Relaxed structures: amorphous SiO2/HfO2 with an oxide layer of 75% Ba and 25% Al

Each slab has the added oxide between SiO2 below and HfO2 above. Learned potentials melted, quenched and relaxed it. DFT then relaxed only its middle, for up to 12 steps.

A slab (Al2Ba6Hf24O105Si24), relaxed in r2SCAN:
161
Lattice="10.5 0 0 0 10.5 0 0 0 30" pbc="T T F"
O 4.485 0.013 5.091
O 4.401 7.62 5.154
O 4.502 2.638 5.638
O 2.312 8.982 5.731
Si 3.951 9.093 5.69
O 3.802 5.15 5.833
Si 5.057 1.201 6.088
O 6.688 1.162 6.253
Si 4.222 6.594 6.435
O 2.048 3.235 6.466
Si 3.596 3.694 6.482
O 0.42 6.954 6.868
Si 1.615 8.083 6.941
O 8.996 0.065 7.14
O 10.227 4.294 7.091
O 5.656 6.439 7.177
O 4.698 9.013 7.154
O 2.917 7.122 7.35
O 8.428 6.353 7.367
Si 7.608 0.792 7.569
O 4.47 0.941 7.606
Si 0.862 3.185 7.566
Si 9.959 5.845 7.607
O 0.477 1.61 7.749
O 0.916 9.347 7.742
Si 10.395 0.1 8.003
O 4.059 3.789 8.029
Si 6.963 6.134 8.069
Si 5.059 10.08 8.302
O 8.03 2.126 8.441
O 6.933 4.547 8.36
O 6.671 10.283 8.468
O 1.39 3.783 8.993
O 10.387 5.872 9.163
Si 7.336 3.302 9.271
O 7.128 6.959 9.475
Si 4.518 3.67 9.597
O 10.125 10.468 9.6
O 4.19 10.003 9.679
O 5.888 2.771 9.798
Si 0.937 4.963 9.992
O 4.772 5.191 10.104
O 3.897 7.618 10.097
O 8.394 3.918 10.275
O 9.459 8.046 10.302
O 1.588 8.92 10.325
O 2.202 5.765 10.531
Si 3.193 8.98 10.543
Si 10.49 9.256 10.612
O 3.544 3.017 10.707
Si 8.018 7.397 10.793
Si 3.754 6.199 10.867
O 8.342 1.401 11.303
O 0.143 4.59 11.366
Ba 6.212 0.242 11.573
Si 9.017 4.549 11.592
O 8.454 6.069 11.739
O 7.227 8.383 11.742
O 3.415 9.309 12.11
O 10.355 9.499 12.211
Si 3.544 2.743 12.341
O 2.817 1.277 12.367
O 3.884 6.383 12.42
Si 8.691 1.91 12.752
O 8.805 3.576 12.855
O 5.04 2.538 12.978
O 2.713 3.794 13.203
Si 3.027 10.433 13.239
O 10.165 1.399 13.323
Ba 1.394 6.155 13.41
Si 0.01 10.319 13.628
O 7.508 1.348 13.725
O 1.606 10.234 14.002
O 4.204 0.019 14.28
Ba 7.924 8.045 14.331
Al 6.164 2.248 14.373
Ba 4.686 5.259 14.517
O 6.727 3.847 14.704
O 9.641 9.79 14.823
O 9.611 5.821 15.065
Ba 1.417 2.557 15.23
O 1.249 7.868 15.61
O 5.574 1.511 15.849
O 2.013 5.109 15.788
Hf 8.123 4.584 15.909
O 6.956 6.385 16.043
O 6.161 9.182 15.957
Al 4.74 10.281 15.986
O 3.769 8.65 16.217
O 9.622 3.178 16.308
Hf 0.301 6.284 16.661
Si 2.268 8.405 16.753
O 4.512 5.904 16.954
Hf 5.666 7.614 17.126
O 6.923 3.433 17.444
O 3.953 0.526 17.522
Ba 9.389 10.333 17.549
O 9.761 7.698 17.627
O 0.934 1.779 17.742
O 3.538 3.067 17.691
Hf 2.986 4.981 17.715
O 8.932 5.187 17.695
Hf 5.359 2.09 17.815
O 2.154 7.116 17.799
O 1.805 9.568 17.855
O 0.951 4.986 18.106
Hf 10.308 3.383 18.271
O 7.152 8.327 18.413
O 6.395 0.598 18.617
O 4.45 7.877 18.821
Hf 2.427 1.012 18.91
Hf 8.495 6.857 18.905
O 6.593 5.833 19.06
Hf 7.439 3.947 19.294
O 8.966 2.484 19.527
Hf 2.416 8.299 19.594
O 3.467 5.019 19.768
O 5.909 2.924 19.928
Hf 6.748 9.732 19.948
O 0.997 3.277 20.031
O 9.029 5.089 20.03
O 8.658 9.89 20.081
Hf 4.933 6.436 20.16
O 0.881 0.603 20.339
O 0.649 7.963 20.285
O 3.489 2.034 20.44
O 3.095 10.005 20.391
O 8.703 7.347 20.878
O 6.022 8.079 20.885
O 3.296 7.308 21.193
Hf 10.273 2.051 21.267
Hf 2.472 3.831 21.292
Hf 9.844 9.042 21.624
Hf 5.127 2.146 21.753
Hf 9.924 5.647 21.768
O 5.881 5.707 21.791
O 5.997 0.014 21.854
O 1.452 5.385 21.998
Hf 2.355 0.294 22.233
O 9.545 3.719 22.28
Hf 7.218 7.337 22.315
O 9.504 0.55 22.376
O 1.603 2.222 22.406
O 4.237 3.846 22.508
O 1.07 9.349 22.537
O 7.025 2.425 22.571
O 10.483 7.26 22.785
Hf 2.075 7.418 22.788
O 8.16 9.016 22.932
O 8.281 5.759 23.021
O 4.072 1.036 23.057
Hf 7.793 0.675 23.491
Hf 4.879 5.559 23.53
O 3.192 9.15 23.489
Hf 5.111 9.601 23.471
O 5.677 7.63 23.641
Hf 7.918 3.802 23.706
O 3.125 6.29 24.033
O 6.263 4.56 24.505
O 8.516 2.146 24.61
O 6.351 10.482 24.661

A slab (Al2Ba6Hf24O105Si24), relaxed in r2SCAN:
161
Lattice="10.5 0 0 0 10.5 0 0 0 29" pbc="T T F"
O 0.985 2.749 5.023
O 1.237 5.369 5.149
O 4.037 5.784 5.221
O 2.121 0.061 5.397
O 10.129 0.573 5.398
O 2.299 7.861 5.375
O 9.185 4.072 5.606
Si 1.067 1.28 5.732
Si 0.334 4.105 5.72
O 6.572 4.59 5.709
Si 2.515 6.272 5.698
O 8.583 8.67 5.702
O 7.373 2.01 5.785
O 6.233 7.219 5.769
Si 5.492 5.781 6.035
Si 7.741 3.559 6.236
O 6.373 9.893 6.242
Si 1.964 9.177 6.272
Si 9.562 9.841 6.31
Si 7.108 8.425 6.401
Si 7.122 0.737 6.8
O 0.416 9.106 6.822
O 8.574 0.166 7.327
O 1.441 1.63 7.301
O 0.587 4.054 7.321
O 2.531 6.176 7.315
O 5.068 5.57 7.595
O 2.905 9.26 7.598
O 7.752 3.458 7.892
O 3.155 3.699 7.865
Si 1.657 3.068 8.037
O 7.347 8.009 7.961
O 6.284 1.317 8.056
Si 3.575 5.255 8.15
Si 7.042 2.478 8.962
O 9.381 7.315 9.079
Si 2.607 8.949 9.164
Si 7.804 7.399 9.348
O 1.319 8.037 9.487
O 1.534 3.004 9.643
O 3.535 5.699 9.71
O 5.839 3.074 9.829
O 7.11 6.013 9.847
O 2.497 10.416 9.804
O 8.282 1.976 9.872
O 3.856 8.223 9.95
Si 0.017 7.429 10.221
O 0.079 0.623 10.473
O 7.421 8.447 10.568
O 0.106 6.003 10.909
Si 3.809 6.829 10.855
Si 9.186 1.252 10.995
Si 1.547 0.233 11.107
Si 2.219 3.071 11.123
O 3.723 3.635 11.252
Si 5.302 3.218 11.371
Si 6.698 5.904 11.442
O 9.89 8.451 11.354
Ba 5.253 10.074 11.527
O 8.232 0.079 11.558
O 5.298 6.808 11.567
O 2.297 1.561 11.703
Si 8.436 8.98 11.776
O 6.179 4.462 11.957
O 2.706 6.899 12.017
O 1.162 3.822 12.07
O 9.511 2.199 12.243
O 1.696 9.655 12.23
O 5.553 1.937 12.257
O 8.018 6.273 12.296
Al 9.781 5.889 12.434
Si 0.018 3.167 13.061
O 7.956 8.767 13.275
O 9.606 4.442 13.442
O 0.343 6.801 13.525
Si 1.972 6.83 13.53
O 5.428 9.951 14.042
O 2.544 5.376 14.092
Ba 2.67 0.097 14.349
O 0.8 2.441 14.253
O 2.518 7.942 14.56
Al 6.903 9.209 14.605
Ba 6.048 2.013 14.925
O 3.571 2.379 14.892
Hf 2.226 3.743 15.17
Ba 8.807 5.844 15.577
Ba 4.471 6.619 15.619
O 6.761 7.83 15.702
O 7.594 10.22 15.94
O 0.533 4.228 16.295
O 7.128 4.158 16.358
O 3.468 4.496 16.618
Ba 0.374 8.932 17.047
Hf 6.992 9.077 17.449
O 2.308 10.299 17.738
O 8.645 7.835 17.85
O 5.269 10.345 17.789
O 1.958 2.371 17.948
O 2.399 7.567 17.871
O 8.984 2.34 17.979
O 5.359 7.764 17.965
O 5.448 2.724 18.14
Hf 0.213 3.569 18.086
Hf 7.373 3.667 18.19
Hf 3.52 3.688 18.393
O 9.25 4.977 18.395
Hf 3.745 9.125 18.415
O 1.617 4.72 18.97
O 7.422 10.459 19.069
O 6.965 5.333 19.244
O 0.114 10.448 19.241
O 3.998 5.342 19.398
Hf 1.907 0.99 19.454
Hf 5.505 1.139 19.455
Hf 2.1 6.52 19.529
Hf 8.817 6.653 19.458
Hf 9.012 1.08 19.589
Hf 5.518 6.621 19.623
O 0.217 7.324 19.889
O 3.738 10.449 19.895
O 0.236 2.421 20.02
O 3.691 2.403 20.027
O 7.226 2.386 20.028
O 3.731 7.796 20.087
O 7.202 7.76 20.097
O 1.966 1.243 21.683
O 5.475 1.246 21.68
O 8.976 1.246 21.676
O 1.964 6.495 21.684
O 5.473 6.5 21.68
O 8.971 6.499 21.687
O 1.969 3.767 21.883
O 5.472 3.771 21.873
O 8.97 3.773 21.874
O 1.979 9.02 21.879
O 5.478 9.023 21.871
O 8.981 9.021 21.879
Hf 0.218 2.653 22.166
Hf 3.722 2.655 22.168
Hf 7.223 2.655 22.162
Hf 0.228 7.904 22.173
Hf 3.728 7.906 22.166
Hf 7.228 7.906 22.167
Hf 1.97 5.238 23.268
Hf 5.473 5.24 23.262
Hf 8.97 5.239 23.268
Hf 1.979 10.489 23.268
Hf 5.481 10.488 23.263
Hf 8.981 10.492 23.264
O 0.222 1.278 23.637
O 3.724 1.28 23.636
O 7.232 1.28 23.631
O 0.222 6.528 23.645
O 3.72 6.53 23.634
O 7.219 6.532 23.64
O 0.216 4.087 23.695
O 3.724 4.091 23.693
O 7.22 4.089 23.69
O 0.233 9.336 23.7
O 3.734 9.339 23.694
O 7.228 9.339 23.692

A slab (Al2Ba6Hf24O105Si24), relaxed in r2SCAN:
161
Lattice="10.5 0 0 0 10.5 0 0 0 29" pbc="T T F"
O 3.092 10.142 5.141
O 5.09 1.649 5.159
O 2.459 2.173 5.174
O 7.808 2.2 5.424
O 2.63 7.328 5.448
Si 3.602 1.123 5.644
O 10.441 2.784 5.739
O 6.095 4.151 5.685
O 2.141 4.635 5.832
O 9.418 0.23 5.902
Si 6.279 2.517 5.876
O 0.182 6.115 5.894
Si 3.26 8.761 5.992
Si 1.507 3.139 6.071
Si 9.194 1.832 6.2
Si 1.749 6.162 6.224
O 4.846 8.746 6.215
O 8.343 5.433 6.331
O 9.32 8.074 6.459
O 6.265 6.781 6.631
Si 6.777 5.261 6.676
Si 9.443 6.507 6.83
O 7.219 9.412 6.754
Si 8.832 9.543 6.855
Si 6.088 8.315 7.121
O 3.617 1.126 7.275
O 6.202 2.205 7.474
O 2.619 8.9 7.469
O 1.699 2.822 7.666
O 8.988 1.961 7.825
O 1.749 6.509 7.832
O 6.53 4.688 8.176
Si 3.077 2.262 8.302
O 4.138 3.494 8.402
O 9.324 9.931 8.353
O 9.465 6.393 8.462
Si 2.61 7.685 8.544
Si 5.746 3.326 8.553
O 5.972 8.357 8.754
O 3.969 6.852 8.858
Si 9.457 0.929 9.04
O 0.483 0.987 9.546
O 2.908 1.689 9.765
Si 5.225 7.294 9.806
O 1.802 8.195 9.828
O 6.061 2.778 9.984
Si 9.644 6.516 10.011
O 8.526 1.156 10.349
Ba 5.192 0.492 10.46
O 5.975 6.044 10.521
Si 1.603 1.335 10.702
O 8.745 7.652 10.664
O 0.027 5.59 10.831
O 4.686 8.251 11.029
Si 1.678 8.91 11.276
O 2.258 10.406 11.292
O 0.127 9.123 11.609
O 1.146 2.376 11.763
Si 8.29 0.907 11.969
Si 9.151 8.59 11.974
O 8.043 9.762 12.01
Si 5.974 5.513 12.116
O 6.808 1.488 12.32
O 2.449 7.957 12.347
O 4.208 1.814 12.431
Si 4.081 7.766 12.518
O 5.864 3.977 12.642
Ba 9.756 4.047 12.708
O 4.61 6.236 12.684
O 7.365 5.979 12.774
Si 5.565 2.382 12.946
O 9.303 1.392 13.065
O 9.303 7.88 13.38
O 4.527 8.665 13.727
Al 8.137 6.842 14.148
Ba 1.637 2.116 14.339
O 1.018 4.531 14.368
O 5.781 2.14 14.587
O 6.86 7.662 14.915
O 8.997 5.669 15.088
O 3.483 0.7 15.336
Al 5.226 8.111 15.27
Ba 1.376 8.705 15.268
Ba 7.58 10.447 15.363
Si 4.593 1.759 15.738
Ba 6.12 4.873 15.68
O 4.324 6.758 15.897
Hf 0.194 5.094 16.019
O 3.961 3.236 16.052
O 10.157 3.071 16.278
O 5.197 9.452 16.331
O 9.826 9.762 16.272
O 1.528 6.544 16.476
O 5.344 1.472 17.184
O 7.531 4.211 17.649
Hf 3.331 6.533 17.597
O 2.491 8.644 17.654
O 7.479 8.628 17.724
O 2.43 4.549 17.817
O 8.235 1.19 17.895
Hf 4.1 9.981 17.863
O 2.891 1.29 17.993
Hf 9.181 3.074 17.99
Hf 9.21 9.531 18.12
Hf 3.935 3.131 18.162
O 10.186 4.961 18.179
O 4.921 5.068 18.206
O 4.698 7.873 18.591
O 10.181 7.897 18.706
O 0.297 10.322 19.155
O 0.224 2.747 19.298
O 5.455 10.253 19.304
Hf 6.794 1.255 19.365
Hf 1.21 4.636 19.38
Hf 6.6 4.646 19.352
Hf 6.485 8.324 19.364
Hf 1.387 8.45 19.395
Hf 1.577 1.252 19.49
O 5.448 2.848 19.474
O 2.248 6.529 19.65
O 7.329 6.492 19.826
O 7.96 3.046 19.913
O 2.691 3.104 19.908
O 2.73 10.021 19.943
O 7.927 9.999 19.937
O 1.436 1.286 21.541
O 1.431 4.782 21.541
O 1.434 8.284 21.542
O 6.686 1.281 21.552
O 6.681 4.776 21.554
O 6.683 8.272 21.554
O 3.965 1.281 21.736
O 9.214 1.279 21.746
O 3.961 4.785 21.739
O 3.963 8.283 21.738
O 9.211 8.278 21.749
O 9.208 4.776 21.754
Hf 2.848 3.032 22.02
Hf 8.097 3.026 22.041
Hf 2.847 6.533 22.022
Hf 8.097 6.527 22.041
Hf 2.848 10.033 22.022
Hf 8.1 10.028 22.036
Hf 0.189 1.28 23.131
Hf 5.431 1.279 23.133
Hf 0.189 4.777 23.133
Hf 5.43 4.78 23.135
Hf 0.187 8.279 23.132
Hf 5.43 8.279 23.135
O 1.484 3.032 23.498
O 4.285 3.032 23.549
O 6.727 3.026 23.513
O 1.483 6.53 23.499
O 6.728 6.525 23.513
O 1.482 10.035 23.497
O 6.726 10.029 23.504
O 9.542 3.026 23.566
O 4.285 6.534 23.554
O 9.543 6.53 23.562
O 4.284 10.031 23.557
O 9.541 10.031 23.563

A slab (Al2Ba6Hf24O105Si24), relaxed in r2SCAN:
161
Lattice="10.5 0 0 0 10.5 0 0 0 29" pbc="T T F"
O 4.387 8.602 5.012
O 2.157 7.042 5.152
O 7.006 9.18 5.177
O 1.742 9.541 5.23
O 4.971 0.527 5.422
O 9.665 8.575 5.439
Si 2.89 8.423 5.587
Si 5.517 9.542 5.728
O 10.315 5.756 5.831
O 5.868 2.868 5.866
O 2.182 4.626 5.891
O 7.888 6.806 5.935
O 10.125 0.453 5.959
O 8.047 4.34 6.036
Si 8.16 8.385 6.01
Si 0.329 9.527 6.049
Si 1.388 6 6.129
O 3.144 2.26 6.174
Si 4.702 1.822 6.333
O 0.4 2.81 6.35
Si 8.85 5.644 6.5
Si 1.938 3.24 6.654
Si 7.188 3.207 6.758
Si 9.874 1.693 6.931
O 8.286 2.009 6.913
O 3.113 8.473 7.204
O 5.635 9.435 7.342
O 8.072 8.752 7.605
O 0.643 9.047 7.587
O 1.496 6.551 7.66
O 4.987 1.571 7.925
O 8.966 5.626 8.123
Si 1.843 8.073 8.128
O 1.97 3.516 8.239
O 6.578 3.609 8.228
O 10.328 1.296 8.416
Si 6.776 9.222 8.468
Si 5.464 2.661 9.065
Si 0.803 2.677 9.239
O 6.129 8.047 9.421
O 10.145 3.826 9.538
O 4.386 3.64 9.614
Si 9.561 5.336 9.609
Ba 4.602 5.942 9.711
O 2.11 8.069 9.708
O 7.322 10.041 9.73
O 0.213 6.359 10.134
O 6.128 1.778 10.252
O 1.266 1.904 10.504
O 8.321 5.629 10.641
Ba 10.042 0.052 10.929
Si 1.34 7.213 10.94
Si 6.697 8.727 10.862
O 8.298 8.327 11.251
O 2.545 6.169 11.42
Si 6.126 0.919 11.609
O 5.683 9.808 11.612
O 6.314 7.177 11.725
Si 7.959 6.772 11.764
O 0.834 8.195 12.061
O 7.624 0.867 12.213
O 3.978 4.159 12.479
O 5.087 1.686 12.646
Si 2.782 5.254 12.781
O 6.564 3.885 12.996
O 1.343 4.499 12.97
Si 5.059 3.197 13.24
O 8.424 6.459 13.232
O 9.251 3.436 13.3
O 9.814 0.48 13.716
Al 8.078 0.586 13.875
Si 0.216 3.831 13.931
Si 7.782 3.442 14.024
O 3.295 6.144 14.001
Ba 6.104 6.324 14.423
O 0.902 2.489 14.544
Ba 10.082 8.09 14.517
O 7.307 2.001 14.64
O 7.573 9.581 14.64
Ba 3.16 9.164 14.824
O 4.844 3.301 14.858
Si 0.166 1.069 15.02
O -0.001 4.931 15.104
O 7.769 4.441 15.284
O 1.196 10.436 15.401
O 5.008 0.44 15.829
O 9.508 1.497 16.073
O 1.57 7.469 16.074
Ba 2.506 4.866 16.161
Al 9.137 5.045 16.217
O 5.273 8.011 16.179
Hf 6.47 9.681 16.233
Hf 5.608 2.251 16.502
O 8.705 6.704 16.543
O 7.098 0.765 17.339
O 3.983 2.931 17.468
O 9.675 4.026 17.573
O 6.953 3.258 17.753
O 3.353 9.059 17.811
Hf 8.825 2.046 17.893
O 10.26 8.919 17.94
Hf 1.652 7.814 17.953
O 7.02 8.693 18.004
Hf 4.909 7.479 18.145
O 3.214 6.45 18.156
O 6.067 5.936 18.346
Hf 8.828 7.469 18.397
O 0.08 1.373 18.517
O 0.29 6.423 18.636
O 5.149 0.727 19.316
Hf 3.379 2.864 19.349
O 2.447 1.181 19.444
Hf 6.882 4.478 19.394
O 8.454 0.764 19.529
Hf 10.271 4.674 19.462
O 8.491 5.871 19.535
Hf 3.49 10.072 19.529
Hf 6.84 10.167 19.477
Hf 10.322 10.235 19.498
O 1.625 3.783 19.784
O 8.671 3.388 19.916
O 5.123 8.622 19.904
O 1.619 8.988 19.896
O 5.177 3.525 20.019
O 8.655 8.796 20.01
O 3.386 4.747 21.618
O 6.888 4.743 21.617
O 10.385 4.746 21.617
O 3.393 9.992 21.613
O 6.887 9.995 21.616
O 10.394 9.997 21.613
O 3.389 2.219 21.804
O 6.884 2.218 21.808
O 10.386 2.221 21.811
O 3.387 7.467 21.814
O 6.891 7.465 21.805
O 10.383 7.469 21.811
Hf 1.637 3.336 22.097
Hf 5.136 3.338 22.099
Hf 8.635 3.336 22.099
Hf 1.636 8.583 22.096
Hf 5.139 8.584 22.098
Hf 8.636 8.586 22.096
Hf 3.389 0.748 23.195
Hf 10.388 0.748 23.197
Hf 6.886 0.75 23.199
Hf 3.384 5.997 23.204
Hf 6.887 5.999 23.201
Hf 10.382 5.998 23.202
O 1.641 1.894 23.62
O 5.134 1.899 23.627
O 8.634 1.899 23.626
O 1.634 4.702 23.573
O 5.133 4.706 23.574
O 8.634 4.706 23.572
O 1.63 7.144 23.626
O 5.139 7.147 23.625
O 8.633 7.15 23.632
O 1.641 9.952 23.568
O 5.14 9.955 23.57
O 8.64 9.959 23.564

A slab (Al2Ba6Hf24O105Si24), relaxed in r2SCAN:
161
Lattice="10.5 0 0 0 10.5 0 0 0 29" pbc="T T F"
O 1.002 2.716 5.126
O 2.278 7.878 5.148
O 2.104 0.169 5.189
O 9.487 4.816 5.244
O 1.642 5.239 5.255
O 3.65 2.209 5.392
O 10.461 9.365 5.451
Si 2.14 1.703 5.741
Si 0.465 4.179 5.669
Si 1.547 9.244 5.73
O 4.192 6.049 5.834
O 9.032 7.354 5.834
O 7.857 9.764 5.797
O 6.905 5.936 5.892
Si 2.596 6.413 5.853
O 5.622 3.816 5.99
Si 8.516 5.862 6.105
O 6.033 1.217 6.163
Si 4.952 2.414 6.339
Si 9.152 8.893 6.263
Si 5.515 5.344 6.506
Si 6.982 0.121 6.865
O 0.287 3.91 7.259
O 1.738 9.137 7.334
O 2.01 1.713 7.377
O 2.138 6.531 7.408
O 8.753 5.523 7.669
O 6.092 9.52 7.695
O 8.085 0.843 7.849
O 4.447 2.524 7.89
O 9.304 9.105 7.898
O 5.449 5.414 8.142
Si 2.284 7.912 8.23
O 3.814 0.083 8.257
Si 3.244 1.565 8.419
Si 9.769 4.477 8.359
O 3.886 8.082 8.479
Si 4.805 9.402 8.666
Si 8.976 10.389 8.785
O 8.83 3.318 9.036
O 10.339 0.616 9.244
O 1.493 8.03 9.616
Si 5.572 5.312 9.748
O 10.492 4.986 9.757
O 3.078 1.969 9.961
O 7.084 4.878 10.136
O 8.061 9.967 10.061
O 5.261 9.323 10.211
O 4.78 4.045 10.342
Si 7.944 3.476 10.41
O 7.254 1.978 10.538
O 2.31 4.409 10.588
O 5.199 6.667 10.591
Si 0.3 0.93 10.759
Si 3.445 3.3 10.874
O 0.636 2.495 10.976
Si 0.763 4.166 10.994
Si 1.614 8.626 11.142
Si 7.856 0.611 11.21
O 1.442 10.335 11.18
Si 4.804 8.128 11.259
O 3.213 8.422 11.517
O 9.45 0.756 11.683
O 8.53 3.794 11.852
O 0.519 7.974 12.041
Ba 9.089 6.545 12.255
O 3.638 2.886 12.396
O 7.047 0.244 12.505
O 0.465 4.684 12.469
O 5.593 8.426 12.613
Ba 3.611 0.415 13.249
Ba 5.777 4.313 13.33
Al 6.61 9.466 13.627
O 3.955 6.225 13.728
Ba 9.569 2.278 13.776
O 7.956 8.547 14.235
O 2.384 8.597 14.361
Ba 2.115 4.385 14.548
O 1.709 1.614 14.731
Si 3.485 7.418 14.673
O 7.392 2.999 14.878
O 7.75 5.793 14.912
O 5.771 10.379 14.853
O 4.414 3.516 15.42
O 4.695 8.143 15.509
O 2.522 6.694 15.857
O 10.215 7.388 15.94
Hf 8.221 7.493 15.851
Al 1.374 8.123 15.86
Si 1.997 0.853 16.099
O 9.939 3.459 16.089
Hf 8.051 4.194 16.193
O 1.113 9.936 16.177
O 3.61 0.752 16.413
Hf 5.253 9.787 16.697
Hf 4.867 2.74 17.072
Ba 4.88 6.254 17.213
O 6.84 8.415 17.216
O 1.266 1.455 17.443
O 6.366 4.152 17.428
O 8.364 5.989 17.433
O 6.138 1.094 17.607
O 0.822 4.902 17.827
O 1.321 8.098 17.766
Hf 0.007 2.948 18.007
Hf 0.249 10.067 18.121
O 3.576 3.71 18.188
Hf 10.29 6.66 18.216
O 4.069 8.982 18.192
O 9.303 8.629 18.266
O 8.62 3.404 18.433
O 9.351 0.996 18.492
Hf 7.442 1.362 19.175
O 3.512 6.385 19.23
Hf 2.296 4.768 19.31
Hf 7.513 4.877 19.291
Hf 7.586 8.131 19.255
Hf 2.671 8.177 19.316
O 6.33 6.539 19.598
O 1 3.187 19.75
O 8.914 6.447 19.716
O 1.261 9.839 19.723
O 6.831 9.983 19.703
O 6.484 3.04 19.8
O 1.091 6.559 19.8
O 2.372 1.27 21.406
O 7.619 1.265 21.394
O 2.375 4.767 21.412
O 7.622 4.772 21.396
O 2.372 8.262 21.405
O 7.62 8.264 21.4
O 5.092 1.258 21.594
O 10.347 1.268 21.595
O 5.097 4.761 21.603
O 10.349 4.764 21.6
O 5.096 8.258 21.6
O 10.347 8.266 21.594
Hf 0.965 3.016 21.894
Hf 6.208 3.01 21.878
Hf 0.966 6.515 21.891
Hf 6.214 6.511 21.888
Hf 0.963 10.015 21.885
Hf 6.21 10.011 21.883
Hf 3.628 1.257 22.991
Hf 8.875 1.265 22.979
Hf 3.631 4.758 22.996
Hf 8.875 4.764 22.983
Hf 3.628 8.257 22.991
Hf 8.878 8.265 22.982
O 7.583 3.017 23.345
O 2.336 3.01 23.369
O 4.779 3.005 23.413
O 10.023 3.014 23.415
O 2.336 6.517 23.368
O 4.779 6.507 23.418
O 7.585 6.516 23.362
O 10.025 6.517 23.409
O 2.336 10.014 23.357
O 4.779 10.007 23.416
O 7.584 10.021 23.352
O 10.025 10.015 23.408

A slab (Al2Ba6Hf24O105Si24), relaxed in r2SCAN:
161
Lattice="10.5 0 0 0 10.5 0 0 0 30" pbc="T T F"
O 3.56 4.599 5.486
O 1.228 3.155 5.689
O 6.222 5.467 5.741
O 5.62 2.829 5.813
O 1.014 5.761 5.839
O 0.452 0.403 6.084
Si 5.069 4.354 6.133
Si 2.032 4.522 6.138
O 6.392 0.08 6.197
O 8.871 6.285 6.154
O 6.923 8.059 6.262
O 0.21 8.219 6.344
Si 7.275 6.494 6.495
Si 10.4 6.647 6.641
Si 0.953 1.858 6.65
Si 6.131 1.59 6.765
Si 10.399 9.663 7.017
Si 7.186 9.444 7.076
O 8.786 9.761 7.187
O 2.431 1.623 7.26
O 7.603 1.926 7.324
O 10.278 2.245 7.704
O 4.848 4.446 7.74
O 2.263 4.556 7.75
O 5.017 1.381 7.918
O 8.531 4.134 8.08
O 7.056 6.276 8.087
Si 8.781 2.547 8.211
O 0.083 6.417 8.251
Si 3.51 1.493 8.452
O 0.661 9.747 8.462
O 6.623 9.384 8.612
Si 3.548 4.322 8.709
Si 7.683 5.137 9.018
O 3.064 0.186 9.261
O 3.448 2.837 9.356
O 2.251 7.24 9.471
O 8.591 2.029 9.682
Si 0.775 6.545 9.696
O 5.073 7.609 9.737
Si 1.525 10.347 9.688
O 6.455 4.28 9.818
O 3.784 5.312 9.947
Si 6.275 8.708 10.069
Si 3.69 6.912 10.21
O 0.869 1.189 10.331
O 1.024 5.062 10.337
O 8.218 5.635 10.49
Ba 6.444 1.56 10.564
O 7.719 8.169 10.706
O 10.287 7.278 10.759
O 1.665 9.313 10.898
O 5.755 9.729 11.157
Si 6.94 4.884 11.305
Si 9.053 7.953 11.618
O 3.509 7.27 11.777
Si 0.69 1.674 11.87
Si 0.947 4.58 11.877
O 9.788 9.372 12.037
O 1.542 3.062 12.056
O 7.525 3.548 12.088
O 5.921 5.63 12.223
O 9.659 1.956 12.297
Si 0.887 9.445 12.308
O 9.93 4.568 12.384
Si 8.972 3.334 12.806
O 1.817 5.568 12.819
O 1.197 0.459 12.851
Si 2.551 7.011 13.063
O 8.646 7.381 13.098
O 1.509 8.26 13.216
Ba 5.799 8.09 13.404
Ba 4.145 4.337 14.313
O 8.761 3.257 14.363
O 3.432 6.882 14.37
O 4.584 9.805 14.736
Si 8.973 7.403 14.802
O 9.238 5.832 15.153
O 10.112 8.392 15.294
Al 8.124 4.521 15.416
O 6.358 4.587 15.424
O 7.51 7.712 15.513
O 6.803 1.553 15.867
Ba 9.492 1.351 16.138
O 4.298 2.346 16.128
Ba 2.274 8.618 16.088
Hf 5.17 0.386 16.173
O 1.205 2.73 16.171
Al 2.748 2.793 16.938
Hf 6.295 3.187 16.945
O 8.264 3.677 16.952
O 3.17 4.554 17.039
Ba 0.434 5.061 17.242
O 6.557 9.745 17.232
O 3.61 10.372 17.367
Hf 7.131 7.766 17.567
O 2.414 7.085 18.219
O 8.569 6.524 18.252
O 5.437 7.078 18.364
O 5.727 1.738 18.538
O 5.568 4.315 18.482
O 2.533 2.12 18.59
O 8.714 1.159 18.667
Hf 3.811 5.444 18.722
Hf 6.999 0.195 19.076
Hf 3.374 0.256 19.287
O 7.402 8.737 19.372
O 9.902 4.125 19.47
O 1.94 4.929 19.497
O 1.993 9.445 19.712
O 5.091 9.818 19.857
Hf 8.812 5.737 20.055
Hf 1.885 7.52 20.09
Hf 9.057 2.488 20.191
Hf 5.7 3.093 20.212
Hf 2.146 3.136 20.328
O 7.53 3.99 20.334
Hf 5.652 7.924 20.289
O 4.013 4.157 20.41
O 0.092 6.721 20.645
O 3.814 6.937 20.598
O 0.404 1.887 20.734
O 7.178 1.435 20.752
O 3.744 1.641 20.766
O 7.13 6.625 20.805
O 2.015 2.802 22.396
O 5.517 2.806 22.393
O 9.009 2.809 22.397
O 2.031 8.052 22.389
O 5.524 8.055 22.389
O 9.017 8.056 22.395
O 2.02 0.276 22.585
O 5.524 0.279 22.584
O 9.022 0.279 22.587
O 2.023 5.524 22.588
O 5.523 5.527 22.591
O 9.023 5.53 22.599
Hf 0.271 1.392 22.878
Hf 3.771 1.393 22.873
Hf 7.271 1.398 22.876
Hf 0.275 6.64 22.878
Hf 3.775 6.643 22.875
Hf 7.272 6.646 22.881
Hf 2.021 4.056 23.981
Hf 5.52 4.056 23.981
Hf 9.019 4.057 23.985
Hf 2.025 9.305 23.974
Hf 5.524 9.308 23.973
Hf 9.023 9.309 23.979
O 3.77 2.762 24.348
O 0.28 8.011 24.345
O 3.779 8.013 24.346
O 0.265 2.76 24.351
O 7.264 2.764 24.354
O 0.275 5.202 24.411
O 3.769 5.206 24.407
O 7.27 5.207 24.41
O 7.269 8.015 24.353
O 0.273 10.451 24.404
O 3.772 10.455 24.398
O 7.274 10.458 24.401
